Relaxed crystal structures

CaHfO3 (R3c), relaxed in r2SCANh:
{"group": "R3c", "cell": {"a": 5.621, "c": 14.199}, "sites": [["Ca", "6a", 0, 0, 0.28], ["Hf", "6a", 0, 0, 0.0067], ["O", "18b", 0.6015, 0.0134, 0.2446]]}

CaHfO3 (Cmcm), relaxed in r2SCANh:
{"group": "Cmcm", "cell": {"a": 3.145, "b": 10.353, "c": 7.61}, "sites": [["Ca", "4c", 0, 0.26, 0.25], ["Hf", "4a", 0, 0, 0], ["O", "4c", 0, 0.9215, 0.25], ["O", "8f", 0, 0.6277, 0.4404]]}

CaTa2O6 (R3), relaxed in r2SCANh:
{"group": "R3", "cell": {"a": 5.475, "c": 13.573}, "sites": [["Ca", "3a", 0, 0, 0.275], ["Ta", "3a", 0, 0, 0.0131], ["Ta", "3a", 0, 0, 0.5136], ["O", "9b", 0.5759, 0.0014, 0.2552], ["O", "9b", 0.4523, 0.0062, 0.7534]]}

CaLu2O4 (P2/m), relaxed in r2SCANh:
{"group": "P2/m", "cell": {"a": 5.648, "b": 3.356, "c": 5.775, "beta": 107.27}, "sites": [["Lu", "1a", 0, 0, 0], ["Lu", "1e", 0.5, 0.5, 0], ["Ca", "1f", 0, 0.5, 0.5], ["O", "2m", 0.7435, 0, 0.2197], ["O", "2n", 0.2176, 0.5, 0.2006]]}

Tl2MoO4 (R3), relaxed in r2SCANh:
{"group": "R3", "cell": {"a": 6.209, "c": 16.082}, "sites": [["Mo", "3a", 0, 0, 0], ["Tl", "3a", 0, 0, 0.2603], ["Tl", "3a", 0, 0, 0.7326], ["O", "3a", 0, 0, 0.1092], ["O", "9b", -0.1405, 0.1694, 0.9644]]}

Rb2MoO4 (R3m), relaxed in r2SCANh:
{"group": "R3m", "cell": {"a": 6.456, "c": 14.089}, "sites": [["Rb", "3a", 0, 0, 0], ["Rb", "3a", 0, 0, 0.2623], ["Mo", "3a", 0, 0, 0.5049], ["O", "3a", 0, 0, 0.6287], ["O", "9b", 0.1846, 0.8154, 0.1289]]}

CaHf2O5 (Imm2), relaxed in r2SCANh:
{"group": "Imm2", "cell": {"a": 3.414, "b": 11.201, "c": 5.222}, "sites": [["Ca", "2a", 0, 0, 0], ["Hf", "4d", 0, 0.3187, -0.0743], ["O", "2b", 0, 0.5, 0.813], ["O", "4d", 0, 0.1804, 0.1902], ["O", "4d", 0, 0.1517, 0.6846]]}

CaHfO3 (R-3), relaxed in r2SCANh:
{"group": "R-3", "cell": {"a": 5.533, "c": 15.209}, "sites": [["Ca", "6c", 0, 0, 0.3617], ["Hf", "6c", 0, 0, 0.1506], ["O", "18f", 0.3128, 0.0374, 0.2431]]}

CaHfO3 (Imma), relaxed in r2SCANh:
{"group": "Imma", "cell": {"a": 5.712, "b": 7.962, "c": 5.637}, "sites": [["Ca", "4e", 0, 0.25, 0.5237], ["Hf", "4a", 0, 0, 0], ["O", "4e", 0, 0.25, 0.1127], ["O", "8g", 0.25, 0.9373, 0.25]]}
